Relaxed point defects in In6MoO12 (R-3)

Each is one defect in a periodic cell, named by the atoms that it adds and removes. Nearby atoms may have rearranged, and its site needn't be the most stable one. Unless it was free, the lattice is the bulk crystal's, which may come from another functional.

Mo in place of one O atom (In24Mo5O47, charge +5, atomic moments summing to 0.9 μB), loosely relaxed in r2SCAN:
76
Lattice="-4.754 -8.2342 0 4.754 -8.2342 0 0 -5.4895 11.9346" pbc="T T T"
In 0.837 -13.018 0.034
In -2.18 -10.667 0.189
In 1.341 -9.242 0.2
Mo -0.002 -16.534 0.326
O 2.071 -11.166 0.447
O -1.135 -12.566 0.493
O -0.783 -9.177 0.541
O 0.919 -15.159 1.05
O 3.097 -8.057 1.05
O -4.161 -9.731 1.201
O 1.633 -5.696 1.842
O -0.497 -4.057 1.788
O -1.018 -6.769 1.938
O 0.898 -12.768 2.314
O -1.961 -10.804 2.412
O 1.199 -9.451 2.469
In -1.227 -12.71 2.729
In 2.36 -11.371 2.679
In -0.802 -8.871 2.745
Mo 0.133 -5.462 2.859
In 1.549 -14.612 3.11
In 2.531 -7.985 3.203
In -3.783 -10.348 3.3
O -0.807 -14.662 3.399
O -2.742 -8.384 3.497
O 3.657 -9.999 3.581
O -1.58 -5.066 3.884
O 0.592 -7.043 3.985
O 0.984 -4.334 4.094
O -0.746 -9.552 4.895
O -1.088 -12.248 5
O 1.293 -14.669 5.317
O 2.851 -8.038 5.348
In -0.749 -14.368 5.52
O 1.512 -11.55 5.468
O -3.692 -10.12 5.451
In 3.6 -9.952 5.727
In -2.572 -8.366 5.664
In 2.835 -13.38 5.99
Mo -0.056 -10.812 5.96
In 0.946 -7.456 6.1
In -3.225 -12.074 6.158
O -1.057 -7.104 6.524
O 4.052 -11.812 6.55
O -2.467 -14.009 6.76
O 0.816 -9.456 6.966
O -1.071 -11.276 7.383
O -0.049 -14.57 7.633
O -1.136 -17.465 7.768
O 1.642 -16.894 7.762
O -3.596 -12.017 8.348
O 2.996 -13.505 8.366
O 1.112 -7.107 8.463
Mo -1.753 -14.555 8.638
In -1.653 -7.359 8.65
In 3.939 -11.146 8.689
Mo 0.032 -16.282 8.806
In -2.32 -10.539 9.069
In 1.258 -9.16 9.075
In 1.099 -13.051 9.232
O 1.948 -11.103 9.35
O -0.862 -9.09 9.435
In 0.291 -5.373 9.434
O -1.075 -13.114 9.479
O 0.49 -17.928 9.864
O -1.593 -16.028 9.93
O 1.199 -15.195 9.908
O -0.569 -20.394 10.822
O -0.794 -6.686 10.824
O -3.082 -13.937 11.023
O -1.993 -10.864 11.191
O 1.203 -9.271 11.268
O 0.884 -12.769 11.358
In 2.279 -11.233 11.646
In -0.818 -8.955 11.634
In -1.351 -12.753 11.768

Mo in place of one O atom (In24Mo5O47, charge -1, atomic moments summing to 0.9 μB), loosely relaxed in r2SCAN:
76
Lattice="-4.754 -8.2342 0 4.754 -8.2342 0 0 -5.4895 11.9346" pbc="T T T"
In 0.888 -13.077 0.11
In -2.198 -10.678 0.237
In 1.328 -9.259 0.233
O 2.018 -11.219 0.505
O -1.093 -12.563 0.613
O -0.843 -9.164 0.58
O 0.896 -15.117 0.953
O 3.12 -8.188 1.033
O -4.018 -9.604 1.12
O -0.709 -4.168 1.831
O -1.143 -6.803 1.929
O 1.663 -5.669 2.064
O 0.894 -12.804 2.382
O 1.104 -9.417 2.425
O -1.979 -10.762 2.506
In 2.22 -11.283 2.737
In -1.241 -12.704 2.788
In -0.854 -8.844 2.893
In 1.48 -14.719 2.967
Mo -0.04 -5.469 3.011
In 2.526 -7.972 3.053
In -3.875 -10.195 3.211
O -0.747 -14.725 3.452
O 3.602 -9.94 3.527
O -2.807 -8.335 3.684
O 0.519 -7.055 3.884
O 0.711 -4.146 4.026
O -1.691 -5.391 4.095
O 1.421 -11.231 4.785
O -1.158 -12.276 4.9
O -0.625 -9.376 5.027
O 2.584 -8.135 5.228
O -3.922 -10.044 5.418
In -1.252 -14.403 5.483
In 3.382 -9.954 5.788
In -2.589 -8.544 5.9
O 0.955 -14.876 6.021
Mo 0.056 -11.018 6.025
In -3.403 -11.953 6.13
In 0.671 -7.707 6.062
In 2.617 -13.441 6.217
O 1.555 -5.75 6.271
O 3.87 -11.829 6.512
O -1.234 -7.104 6.557
O -1.576 -10.875 6.982
O 1.023 -9.718 7.02
O 0.763 -12.366 7.107
Mo -0.039 -14.43 7.782
O -1.006 -17.676 7.852
O 1.745 -16.908 8.042
O -3.512 -12.147 8.332
O 0.74 -7.353 8.338
O 3.004 -13.46 8.456
In -2.655 -14.084 8.632
In 4.052 -11.473 8.812
In -1.419 -7.293 8.804
Mo -0.072 -16.308 8.905
In -2.309 -10.555 9.049
In 1.418 -9.134 9.174
O -0.854 -13.046 9.333
In 1.275 -12.893 9.505
O -0.746 -9.247 9.498
O 2.128 -11.006 9.626
O 0.518 -18.276 10.002
O -1.697 -16.152 10.061
O 1.254 -15.135 10.058
O -3.181 -13.768 10.783
O 3.911 -12.397 10.917
O -0.765 -6.924 10.883
O -1.93 -10.909 11.225
O 1.166 -9.341 11.496
O 0.849 -12.7 11.569
In -1.352 -12.813 11.674
In -0.859 -9.047 11.669
In 2.247 -11.198 11.895
Mo 0.01 -5.538 11.851

Mo in place of one In atom (In23Mo5O48, charge +3), loosely relaxed in r2SCAN:
76
Lattice="-4.754 -8.2342 0 4.754 -8.2342 0 0 -5.4895 11.9346" pbc="T T T"
In -2.231 -10.687 0.226
In 1.331 -9.221 0.166
In 0.864 -13.085 0.252
O 1.984 -11.166 0.518
O -1.139 -12.602 0.553
O -0.88 -9.177 0.563
O 3.151 -8.036 1.039
O 0.975 -15.166 1.051
O -4.134 -9.697 1.074
O -0.921 -6.774 1.931
O 1.629 -5.709 2.017
O -0.668 -4.014 1.967
O 1.133 -9.364 2.368
O 0.832 -12.78 2.474
O -2.039 -10.846 2.491
In -1.355 -12.778 2.808
In 2.16 -11.205 2.769
In -0.84 -8.896 2.808
Mo -0.048 -5.44 2.984
In 1.373 -14.705 3.121
In 2.468 -7.873 3.078
In -3.926 -10.224 3.174
O -0.818 -14.717 3.611
O 3.557 -9.82 3.601
O -2.744 -8.365 3.611
O 0.626 -7.165 4.039
O -1.615 -5.453 4.091
O 0.89 -4.319 4.142
O -0.713 -9.786 4.824
O 1.576 -11.255 4.896
O -0.909 -12.712 5.106
O -3.892 -10.073 5.392
O 0.97 -14.771 5.508
O 2.955 -7.852 5.473
Mo -0.85 -14.46 5.783
In 3.45 -9.968 5.767
In -2.493 -8.616 5.774
Mo 0.13 -10.898 6.065
In 0.824 -7.404 6.115
In 2.55 -13.414 6.169
In -3.405 -11.95 6.212
O -2.701 -13.883 6.508
O 3.904 -11.88 6.545
O -1.215 -7.152 6.482
O 1.02 -9.533 6.901
O -1.547 -10.837 6.991
O 0.766 -12.315 7.106
O -0.586 -14.844 7.556
O -0.977 -17.677 7.849
O 1.557 -16.642 7.854
O 0.816 -7.27 8.318
O 2.775 -13.568 8.389
O -3.591 -12.072 8.415
In -1.353 -7.27 8.73
In -2.527 -14.072 8.813
In 3.898 -11.705 8.764
Mo 0.068 -16.57 8.991
In -2.103 -10.792 9.146
In 1.399 -9.142 9.149
In 0.906 -12.991 9.187
O -0.833 -9.186 9.446
O -1.121 -12.692 9.505
O 2.019 -11.092 9.496
O -1.638 -16.099 9.835
O 0.858 -15.134 9.907
O 0.601 -17.912 10.037
O -3.196 -13.889 10.88
O 4.104 -12.233 10.886
O -0.982 -6.791 10.859
O -1.995 -10.814 11.349
O 0.862 -12.786 11.385
O 1.147 -9.311 11.379
In -0.866 -8.913 11.702
In -1.375 -12.763 11.759
In 2.219 -11.262 11.768
Mo 4.727 -13.734 11.908

Mo in place of one In atom (In23Mo5O48, charge +2, atomic moments summing to 0.9 μB), loosely relaxed in r2SCAN:
76
Lattice="-4.754 -8.2342 0 4.754 -8.2342 0 0 -5.4895 11.9346" pbc="T T T"
Mo 4.74 -8.225 0.01
In -2.208 -10.688 0.186
In 1.389 -9.199 0.174
In 0.871 -13.064 0.254
O -1.131 -12.605 0.543
O 1.984 -11.155 0.542
O -0.839 -9.179 0.534
O -4.122 -9.713 1.047
O 0.907 -15.164 1.093
O 3.165 -8.048 1.09
O -0.895 -6.773 1.885
O 1.632 -5.684 1.985
O -0.668 -4.024 1.955
O -2.011 -10.82 2.438
O 1.15 -9.349 2.419
O 0.846 -12.775 2.473
In -0.839 -8.893 2.748
In -1.367 -12.758 2.803
In 2.186 -11.216 2.794
Mo -0.026 -5.471 2.97
In 1.336 -14.7 3.172
In -3.901 -10.274 3.174
In 2.511 -7.891 3.176
O 3.597 -9.835 3.586
O -2.726 -8.38 3.554
O -0.848 -14.649 3.688
O 0.625 -7.1 4.037
O -1.605 -5.441 4.064
O 0.904 -4.249 4.091
O -0.738 -9.811 4.8
O -0.919 -12.554 4.986
O 1.612 -11.217 4.959
O -3.868 -10.048 5.405
O 1.066 -14.85 5.455
O 2.927 -7.883 5.513
In 3.465 -9.928 5.785
In -2.528 -8.532 5.751
Mo -0.752 -14.294 5.868
Mo 0.036 -10.936 5.996
In 2.557 -13.421 6.144
In 0.908 -7.406 6.136
In -3.417 -11.938 6.2
O -2.694 -13.844 6.536
O 3.9 -11.873 6.527
O -1.145 -7.167 6.476
O 0.543 -12.665 6.935
O -1.555 -10.867 7.034
O 0.928 -9.673 6.982
O -0.657 -14.959 7.64
O -0.99 -17.738 7.912
O 1.564 -16.622 7.857
O 0.835 -7.285 8.342
O 2.769 -13.568 8.362
O -3.612 -12.072 8.428
In -1.335 -7.263 8.734
In -2.52 -14.057 8.806
In 3.883 -11.697 8.76
Mo 0.053 -16.534 8.98
In 0.874 -13.013 9.116
In -2.147 -10.759 9.158
In 1.386 -9.166 9.151
O -1.126 -12.658 9.504
O 1.97 -11.131 9.456
O -0.852 -9.173 9.476
O -1.651 -16.144 9.893
O 0.835 -15.117 9.923
O 0.643 -17.876 10.036
O 3.732 -15.003 10.879
O -3.187 -13.856 10.895
O 4.086 -12.228 10.884
O 0.885 -12.791 11.362
O -2.002 -10.818 11.371
O 1.145 -9.331 11.377
In -1.319 -12.759 11.724
In 2.219 -11.262 11.75
In -0.863 -8.899 11.72

In in place of one O atom (In25Mo4O47, charge +1), loosely relaxed in r2SCAN:
76
Lattice="-4.754 -8.2342 0 4.754 -8.2342 0 0 -5.4895 11.9346" pbc="T T T"
Mo 4.703 -8.239 0.023
In -2.286 -10.622 0.236
In 0.898 -13.11 0.266
In 1.367 -9.135 0.265
O -1.118 -12.574 0.494
O 1.959 -11.133 0.473
O -0.853 -9.169 0.537
O 0.978 -15.196 1.083
O 3.131 -8.001 1.115
O 0.554 -1.478 1.102
O 1.573 -5.488 1.925
O -0.753 -4.074 1.889
O -0.908 -6.828 1.964
O 0.864 -12.817 2.428
O -2.031 -10.776 2.404
O 1.152 -9.331 2.435
In -1.338 -12.717 2.673
In 2.202 -11.258 2.672
In -0.864 -8.936 2.754
Mo -0.022 -5.47 2.998
In 1.361 -14.749 3.202
In -3.941 -10.264 3.201
In 2.575 -7.953 3.228
O -0.846 -14.611 3.533
O 3.553 -9.915 3.57
O -2.762 -8.473 3.591
O 0.835 -6.831 4.04
O -1.616 -5.457 4.092
O 0.751 -4.031 4.088
O -1.148 -12.073 4.746
O 1.493 -11.322 4.786
O -0.417 -9.3 4.872
O 1.091 -14.974 5.469
O 2.822 -8.147 5.492
In -0.915 -13.949 5.615
O -4.092 -9.828 5.641
In 3.129 -10.216 5.732
In -2.299 -8.711 5.754
Mo 0.021 -10.95 5.895
In 0.86 -7.548 6.123
In 2.507 -13.565 6.198
In -3.511 -11.894 6.168
O 3.811 -11.983 6.535
O -2.809 -13.863 6.553
O -1.157 -7.178 6.576
In -0.175 -16.209 6.863
O 0.504 -12.567 6.929
O -1.665 -10.696 6.869
O 1.039 -9.727 6.966
O -1.133 -17.835 8.064
O 1.669 -16.827 8.14
O 2.721 -13.587 8.419
O -3.641 -12.05 8.378
O 0.837 -7.318 8.373
In -2.696 -13.96 8.807
In 3.859 -11.664 8.791
In -1.347 -7.307 8.788
In -2.191 -10.662 9.055
In 1.431 -9.216 9.073
In 0.85 -12.966 9.155
O -1.17 -12.677 9.427
Mo 0.045 -16.549 9.464
O 1.926 -11.173 9.539
O -0.754 -9.231 9.488
O -1.647 -16.011 9.947
O 0.528 -18.199 10.087
O 0.97 -15.086 10.066
O -3.18 -13.876 10.924
O 4.023 -12.31 10.902
O -0.95 -6.816 10.895
O -1.982 -10.818 11.327
O 1.187 -9.269 11.338
O 0.812 -12.748 11.413
In -1.377 -12.748 11.745
In -0.845 -8.946 11.707
In 2.181 -11.219 11.756

In in place of one O atom (In25Mo4O47, charge +3), loosely relaxed in r2SCAN:
76
Lattice="-4.754 -8.2342 0 4.754 -8.2342 0 0 -5.4895 11.9346" pbc="T T T"
In 0.872 -13.035 0.221
In -2.204 -10.718 0.188
In 1.319 -9.182 0.224
O -1.144 -12.684 0.57
O 2.037 -11.11 0.633
O -0.889 -9.163 0.591
O 3.112 -7.967 0.785
O 1.008 -15.13 1.025
O -4.224 -9.573 1.091
O -0.463 -3.99 1.946
O -1.002 -6.735 2.058
O 1.699 -5.754 2.112
O -2.018 -10.869 2.392
In -0.23 -16.208 2.477
O 0.87 -12.772 2.461
O 1.101 -9.242 2.473
In -1.265 -12.777 2.798
In 2.162 -11.146 2.843
In -0.95 -8.962 2.773
In 1.848 -14.496 3.12
Mo 0.046 -5.365 3.076
In -3.852 -10.541 3.239
O -2.917 -8.388 3.428
In 2.133 -7.679 3.39
O 3.704 -9.869 3.488
O -1.558 -4.96 4.094
O 0.369 -6.929 4.223
O 1.054 -4.289 4.183
O -0.865 -12.442 4.831
O -0.871 -9.646 4.846
O 1.574 -10.93 4.912
O 1.144 -14.777 5.232
O -3.909 -10.069 5.392
O 2.776 -7.94 5.46
In -2.625 -8.482 5.723
In 3.41 -9.928 5.761
In -0.759 -14.29 5.97
Mo -0.034 -10.919 5.974
In 2.512 -13.411 6.198
In -3.433 -11.913 6.295
In 0.863 -7.447 6.303
O 3.871 -11.865 6.52
O -1.197 -7.13 6.494
O -2.752 -13.845 6.581
O 0.635 -12.47 6.952
O -1.591 -10.901 7.038
O 0.818 -9.644 7.025
O 1.527 -16.65 7.83
O -0.997 -17.697 7.886
O -0.577 -14.871 8
O 2.724 -13.569 8.403
O 0.836 -7.289 8.447
O -3.658 -12.061 8.459
In -2.495 -14.009 8.745
In 3.822 -11.634 8.676
In -1.448 -7.328 8.653
Mo 0.011 -16.5 9.017
In 0.804 -13.079 9.142
In -2.204 -10.724 9.181
In 1.333 -9.211 9.186
O 1.98 -11.157 9.542
O -0.878 -9.176 9.5
O -1.168 -12.589 9.559
O 0.677 -17.906 10.041
O -1.596 -16.31 10.017
O 0.997 -15.207 10.051
O -0.883 -6.842 10.727
O -0.521 -20.483 10.769
O -3.074 -13.987 10.862
O 0.783 -12.768 11.41
O -1.977 -10.782 11.429
O 1.135 -9.344 11.432
Mo 0.01 -5.552 11.568
In -0.87 -8.952 11.74
In -1.36 -12.716 11.81
In 2.213 -11.334 11.787

In in place of one O atom (In25Mo4O47, charge +5), loosely relaxed in r2SCAN:
76
Lattice="-4.754 -8.2342 0 4.754 -8.2342 0 0 -5.4895 11.9346" pbc="T T T"
In -2.207 -10.685 0.115
In 0.786 -13.102 0.186
In 1.336 -9.273 0.17
O -1.155 -12.58 0.544
O -0.907 -9.136 0.533
O 2.014 -11.205 0.643
O -4.144 -9.616 1.138
O 3.063 -8.122 1.207
O 0.76 -15.166 1.286
O -0.351 -4.147 1.873
O -0.978 -6.772 2.078
O 1.834 -5.755 2.17
O -1.996 -10.847 2.362
O 0.967 -9.391 2.416
O 0.852 -12.819 2.484
In -0.208 -16.49 2.731
In -1.027 -8.968 2.746
In -1.246 -12.725 2.759
In 2.069 -11.158 2.838
In 1.899 -7.683 3.024
In 1.844 -14.515 3.13
Mo -0.017 -5.346 3.147
In -3.732 -10.666 3.353
O 3.781 -10.132 3.471
O -2.959 -8.4 3.507
O -1.517 -4.925 4.128
O 0.35 -7.002 4.233
O 1.105 -4.38 4.244
O -1.35 -15.898 4.519
O -0.81 -12.366 4.807
O -0.908 -9.622 4.846
O 1.601 -10.867 4.897
O 1.215 -14.687 5.214
O -3.863 -10.116 5.434
In 3.411 -9.919 5.653
In -2.643 -8.456 5.773
In -0.7 -14.247 5.914
Mo -0.06 -10.891 5.937
In 2.53 -13.342 6.286
In 0.75 -7.405 6.305
In -3.451 -11.98 6.368
O -2.706 -13.969 6.54
O -1.269 -7.061 6.547
O 3.878 -11.781 6.643
O 0.897 -9.479 6.896
O 0.7 -12.343 6.952
O -1.545 -10.9 7.068
O -1.028 -17.27 7.56
O 1.582 -16.708 7.87
O -0.42 -14.701 7.972
O 2.744 -13.539 8.493
O -3.61 -12.183 8.492
O 0.76 -7.229 8.484
In -2.424 -14.096 8.785
In -1.485 -7.293 8.753
Mo -0.021 -16.501 8.91
In 3.899 -11.706 8.855
In 0.81 -13.049 9.115
In 1.28 -9.183 9.119
In -2.236 -10.739 9.181
O 2.018 -11.083 9.502
O -0.922 -9.175 9.534
O -1.152 -12.59 9.599
O 0.418 -18.085 9.87
O -1.66 -16.191 9.904
O 0.992 -15.316 10.023
O 3.731 -15.014 10.922
O -3.175 -13.885 10.915
O 4.104 -12.243 11.028
O 0.901 -12.805 11.409
O -2.076 -10.837 11.44
O 1.11 -9.314 11.398
In -0.907 -8.98 11.722
In -1.238 -12.695 11.775
In 2.182 -11.23 11.772
Mo 0.019 -5.571 11.766

In in place of one O atom (In25Mo4O47, charge +2, atomic moments summing to 0.9 μB), loosely relaxed in r2SCAN:
76
Lattice="-4.754 -8.2342 0 4.754 -8.2342 0 0 -5.4895 11.9346" pbc="T T T"
In 0.849 -13.036 0.236
In -2.221 -10.699 0.184
In 1.318 -9.191 0.24
O -1.159 -12.655 0.542
O -0.871 -9.169 0.564
O 2.032 -11.123 0.653
O 3.119 -8.003 0.773
O 0.961 -15.14 1.015
O -4.21 -9.582 1.092
O -0.446 -4 1.927
O -1.079 -6.784 2.047
O 1.762 -5.799 2.069
O -1.991 -10.825 2.376
In -0.226 -16.241 2.505
O 0.804 -12.781 2.468
O 1.103 -9.253 2.488
In -1.343 -12.76 2.825
In -0.955 -8.931 2.764
In 2.158 -11.192 2.877
Mo 0.064 -5.368 3.042
In 1.849 -14.489 3.123
In -3.836 -10.571 3.257
O -2.943 -8.4 3.447
In 2.134 -7.662 3.372
O 3.711 -9.908 3.49
O -1.62 -4.904 4.084
O 1.265 -4.274 4.135
O 0.365 -6.915 4.221
O -0.772 -12.408 4.857
O 1.572 -10.883 4.936
O -0.875 -9.623 4.857
O 1.128 -14.785 5.249
O -3.92 -10.057 5.415
O 2.781 -7.933 5.454
In -2.631 -8.478 5.727
In 3.41 -9.92 5.762
In -0.753 -14.294 5.987
Mo -0.05 -10.927 5.96
In 2.513 -13.401 6.175
In -3.448 -11.934 6.253
In 0.862 -7.465 6.295
O 3.872 -11.861 6.521
O -1.196 -7.124 6.492
O -2.738 -13.852 6.58
O 0.653 -12.465 6.984
O -1.602 -10.902 7.037
O 0.817 -9.637 7.043
O 1.525 -16.637 7.835
O -0.995 -17.701 7.89
O -0.589 -14.873 8.017
O 2.733 -13.57 8.403
O -3.659 -12.068 8.444
O 0.835 -7.282 8.446
In 3.823 -11.633 8.671
In -1.438 -7.322 8.653
In -2.505 -13.998 8.751
Mo 0.011 -16.498 9.028
In 0.812 -13.07 9.144
In -2.213 -10.725 9.174
In 1.328 -9.216 9.172
O -0.889 -9.177 9.497
O -1.168 -12.582 9.562
O 1.987 -11.156 9.552
O 0.683 -17.909 10.04
O -1.597 -16.327 10.015
O 0.991 -15.209 10.06
O -0.876 -6.848 10.728
O -0.506 -20.483 10.754
O -3.068 -14.006 10.866
O 0.793 -12.773 11.401
O -1.996 -10.783 11.432
O 1.12 -9.333 11.417
Mo 0.006 -5.542 11.581
In -0.882 -8.947 11.738
In -1.354 -12.714 11.816
In 2.203 -11.319 11.797

In in place of one O atom (In25Mo4O47, charge +4, atomic moments summing to 0.7 μB), loosely relaxed in r2SCAN:
76
Lattice="-4.754 -8.2342 0 4.754 -8.2342 0 0 -5.4895 11.9346" pbc="T T T"
In 0.866 -13.033 0.218
In -2.213 -10.704 0.167
In 1.324 -9.207 0.223
O -1.138 -12.644 0.571
O -0.902 -9.146 0.57
O 2.07 -11.129 0.665
O 3.096 -7.989 0.944
O -4.207 -9.635 1.031
O 0.965 -15.144 1.058
O -0.317 -4.084 1.904
O -1.003 -6.742 2.057
O 1.835 -5.824 2.227
O -2.027 -10.847 2.384
In -0.144 -16.378 2.457
O 0.87 -12.791 2.466
O 1.058 -9.293 2.454
In -1.251 -12.732 2.783
In -0.976 -8.95 2.757
In 2.114 -11.142 2.866
In 1.843 -14.505 3.113
Mo 0.029 -5.378 3.131
In -3.824 -10.614 3.3
In 2.105 -7.719 3.275
O -2.94 -8.398 3.438
O 3.724 -9.902 3.461
O -1.545 -4.944 4.089
O 0.346 -6.989 4.189
O 1.057 -4.328 4.236
O -0.849 -12.425 4.812
O -0.896 -9.658 4.831
O 1.594 -10.908 4.918
O 1.148 -14.759 5.204
O 2.811 -7.886 5.305
O -3.915 -10.07 5.41
In -2.636 -8.471 5.736
In 3.394 -9.901 5.769
In -0.743 -14.253 5.967
Mo -0.051 -10.898 5.968
In 2.503 -13.398 6.218
In -3.454 -11.911 6.346
In 0.88 -7.43 6.265
O 3.863 -11.853 6.53
O -1.196 -7.115 6.472
O -2.74 -13.842 6.583
O 0.629 -12.454 6.94
O -1.586 -10.894 7.049
O 0.82 -9.602 6.983
O 1.529 -16.646 7.84
O -1.04 -17.669 7.874
O -0.554 -14.864 7.977
O 2.722 -13.57 8.41
O 0.831 -7.279 8.425
O -3.662 -12.063 8.493
In -1.419 -7.319 8.636
In -2.47 -14.031 8.744
In 3.819 -11.608 8.694
Mo 0.014 -16.482 9.017
In 0.817 -13.052 9.144
In -2.201 -10.719 9.195
In 1.35 -9.204 9.159
O 1.969 -11.15 9.534
O -0.875 -9.16 9.506
O -1.159 -12.597 9.571
O 0.633 -17.921 10.032
O -1.628 -16.251 9.987
O 0.951 -15.216 10.073
O -3.124 -13.935 10.842
O 4.146 -12.239 10.833
O -0.972 -6.793 10.755
O 0.827 -12.774 11.427
O -1.987 -10.781 11.434
O 1.145 -9.353 11.414
Mo 0 -5.539 11.565
In -0.852 -8.942 11.736
In -1.314 -12.697 11.802
In 2.204 -11.299 11.817

In in place of one Mo atom (In25Mo3O48, charge -3), loosely relaxed in r2SCAN:
76
Lattice="-4.754 -8.2342 0 4.754 -8.2342 0 0 -5.4895 11.9346" pbc="T T T"
In 0.846 -13.136 0.166
In -2.289 -10.634 0.163
In 1.444 -9.169 0.165
O -1.135 -12.528 0.575
O 1.913 -11.187 0.577
O -0.777 -9.219 0.579
O 2.928 -7.793 1.073
O -3.456 -6.876 1.075
O 0.529 -1.805 1.071
O -0.755 -6.869 1.946
O 1.579 -5.458 1.951
O -0.816 -4.139 1.953
O 0.813 -12.773 2.496
O -1.957 -10.786 2.496
O 1.145 -9.381 2.496
In -1.333 -12.726 2.768
In 2.179 -11.259 2.769
In -0.846 -8.948 2.769
Mo 0.001 -5.488 2.961
In 1.354 -14.693 3.16
In -3.892 -10.297 3.158
In 2.537 -7.95 3.159
O -0.859 -14.649 3.556
O 3.608 -9.883 3.551
O -2.75 -8.402 3.554
O 0.726 -6.935 4.071
O -1.611 -5.405 4.074
O 0.884 -4.141 4.075
O -0.948 -12.277 4.916
O 1.605 -11.155 4.919
O -0.647 -9.505 4.92
O 1.121 -14.836 5.422
O -3.898 -10.024 5.42
O 2.778 -8.082 5.422
In -0.874 -14.413 5.774
In 3.41 -10.021 5.772
In -2.536 -8.505 5.774
Mo 0 -10.98 5.966
In 2.535 -13.454 6.157
In -3.41 -11.937 6.16
In 0.874 -7.546 6.157
O -2.777 -13.877 6.51
O 3.898 -11.935 6.513
O -1.121 -7.122 6.509
O 0.647 -12.454 7.013
O -1.604 -10.805 7.013
O 0.949 -9.682 7.016
O -0.884 -17.819 7.858
O 1.612 -16.553 7.858
O -0.726 -15.025 7.859
O 2.75 -13.556 8.378
O -3.608 -12.076 8.381
O 0.859 -7.309 8.375
In -2.536 -14.01 8.773
In 3.892 -11.662 8.774
In -1.354 -7.266 8.772
Mo -0.001 -16.471 8.971
In 0.846 -13.011 9.163
In -2.179 -10.7 9.163
In 1.334 -9.231 9.164
O -1.145 -12.578 9.436
O 1.957 -11.173 9.436
O -0.812 -9.186 9.435
O 0.816 -17.82 9.978
O -1.579 -16.5 9.981
O 0.755 -15.09 9.986
O -0.529 -20.154 10.862
O 3.456 -15.083 10.857
O -2.928 -14.165 10.859
O 0.777 -12.74 11.353
O -1.912 -10.772 11.354
O 1.136 -9.431 11.357
In -1.443 -12.79 11.767
In 2.289 -11.325 11.769
In -0.845 -8.823 11.765
In 0 -5.49 11.933

In in place of one Mo atom (In25Mo3O48, charge -2, atomic moments summing to 0.9 μB), loosely relaxed in r2SCAN:
76
Lattice="-4.754 -8.2342 0 4.754 -8.2342 0 0 -5.4895 11.9346" pbc="T T T"
In 0.835 -13.114 0.154
In -2.282 -10.654 0.174
In 1.42 -9.18 0.153
O -1.136 -12.533 0.577
O 1.925 -11.182 0.566
O -0.791 -9.217 0.57
O 2.943 -7.798 1.061
O -3.458 -6.878 1.057
O 0.528 -1.796 1.06
O -0.77 -6.868 1.946
O 1.584 -5.482 1.945
O -0.808 -4.14 1.951
O 0.823 -12.78 2.476
O -1.957 -10.783 2.488
O 1.157 -9.366 2.463
In -1.335 -12.727 2.772
In 2.185 -11.262 2.773
In -0.843 -8.945 2.774
Mo 0.005 -5.488 2.97
In 1.36 -14.687 3.176
In -3.889 -10.294 3.162
In 2.54 -7.951 3.18
O -0.852 -14.654 3.544
O 3.608 -9.879 3.542
O -2.754 -8.4 3.543
O 0.723 -6.943 4.065
O -1.604 -5.402 4.074
O 0.892 -4.146 4.067
O -0.946 -12.278 4.913
O 1.604 -11.155 4.914
O -0.645 -9.505 4.915
O 1.123 -14.834 5.424
O -3.899 -10.026 5.417
O 2.778 -8.081 5.425
In -0.872 -14.411 5.773
In 3.409 -10.022 5.772
In -2.537 -8.507 5.77
Mo 0 -10.98 5.966
In 2.537 -13.452 6.162
In -3.41 -11.937 6.161
In 0.871 -7.548 6.159
O -2.778 -13.878 6.507
O 3.899 -11.934 6.515
O -1.123 -7.125 6.508
O 0.646 -12.453 7.018
O -1.603 -10.805 7.018
O 0.947 -9.681 7.018
O -0.892 -17.814 7.865
O 1.604 -16.556 7.858
O -0.723 -15.017 7.867
O 2.755 -13.559 8.389
O -3.608 -12.08 8.391
O 0.853 -7.305 8.388
In -2.539 -14.007 8.752
In 3.889 -11.664 8.769
In -1.36 -7.272 8.756
Mo -0.005 -16.471 8.962
In 0.844 -13.014 9.159
In -2.184 -10.697 9.159
In 1.336 -9.233 9.16
O 1.957 -11.175 9.444
O -1.156 -12.593 9.469
O -0.822 -9.179 9.456
O 0.808 -17.819 9.981
O -1.583 -16.476 9.987
O 0.77 -15.09 9.986
O -0.527 -20.162 10.872
O 3.458 -15.081 10.875
O -2.943 -14.161 10.871
O 0.791 -12.742 11.362
O -1.924 -10.777 11.366
O 1.137 -9.426 11.355
In -1.42 -12.779 11.779
In 2.282 -11.305 11.758
In -0.835 -8.845 11.778
In 0 -5.489 11.933
